Relaxed structures from a DFT study of an adlayer of atomic Al on Al-terminated Al3Ta(110)

They can include metastable forms and reference structures, such as a clean host or a free molecule. Learned potentials proposed many of the starting structures, and made any amorphous part.

A slab (Al66Ta18), relaxed in rev-vdW-DF2 with the first 48 atoms held:
84
Lattice="10.8783 0 0 -2.7196 12.8247 0 0 0 25" pbc="T T F"
Al 1.36 2.138 6
Al 4.079 2.138 6
Al 6.799 2.138 6
Al 9.518 2.138 6
Al -1.36 6.412 6
Al 1.36 6.412 6
Al 4.079 6.412 6
Al 6.799 6.412 6
Al -1.36 10.687 6
Al 1.36 10.687 6
Al 4.079 10.687 6
Al 6.799 10.687 6
Al 0 0 7.36
Ta 2.72 0 7.36
Al 5.439 0 7.36
Ta 8.159 0 7.36
Ta 0 4.275 7.36
Al 2.72 4.275 7.36
Ta 5.439 4.275 7.36
Al 8.159 4.275 7.36
Al 0 8.55 7.36
Ta 2.72 8.55 7.36
Al 5.439 8.55 7.36
Ta 8.159 8.55 7.36
Al 1.36 2.138 8.72
Al 4.079 2.138 8.72
Al 6.799 2.138 8.72
Al 9.518 2.138 8.72
Al -1.36 6.412 8.72
Al 1.36 6.412 8.72
Al 4.079 6.412 8.72
Al 6.799 6.412 8.72
Al -1.36 10.687 8.72
Al 1.36 10.687 8.72
Al 4.079 10.687 8.72
Al 6.799 10.687 8.72
Ta 0 0 10.079
Al 2.72 0 10.079
Ta 5.439 0 10.079
Al 8.159 0 10.079
Al 0 4.275 10.079
Ta 2.72 4.275 10.079
Al 5.439 4.275 10.079
Ta 8.159 4.275 10.079
Ta 0 8.55 10.079
Al 2.72 8.55 10.079
Ta 5.439 8.55 10.079
Al 8.159 8.55 10.079
Al 1.36 2.138 11.411
Al 4.08 2.137 11.412
Al 6.799 2.137 11.411
Al 9.519 2.138 11.413
Al -1.36 6.412 11.411
Al 1.359 6.412 11.412
Al 4.079 6.412 11.412
Al 6.799 6.412 11.413
Al -1.359 10.687 11.412
Al 1.36 10.687 11.411
Al 4.08 10.687 11.413
Al 6.799 10.687 11.411
Ta 2.719 0 12.789
Ta 8.159 0 12.789
Ta 0 4.275 12.789
Ta 5.439 4.275 12.789
Ta 2.719 8.55 12.789
Ta 8.159 8.55 12.789
Al 0 0 13.004
Al 5.439 0 13.004
Al 2.72 4.275 13.004
Al 8.158 4.275 13.004
Al 0 8.55 13.004
Al 5.439 8.55 13.004
Al 1.36 2.138 14.049
Al 4.08 2.138 14.05
Al 1.36 6.413 14.05
Al 4.079 6.412 14.05
Al 6.799 6.413 14.05
Al -1.36 10.687 14.049
Al 4.079 10.688 14.05
Al 6.799 10.688 14.05
Al 6.799 2.137 14.05
Al 9.518 2.138 14.05
Al -1.36 6.412 14.05
Al 1.36 10.687 14.05
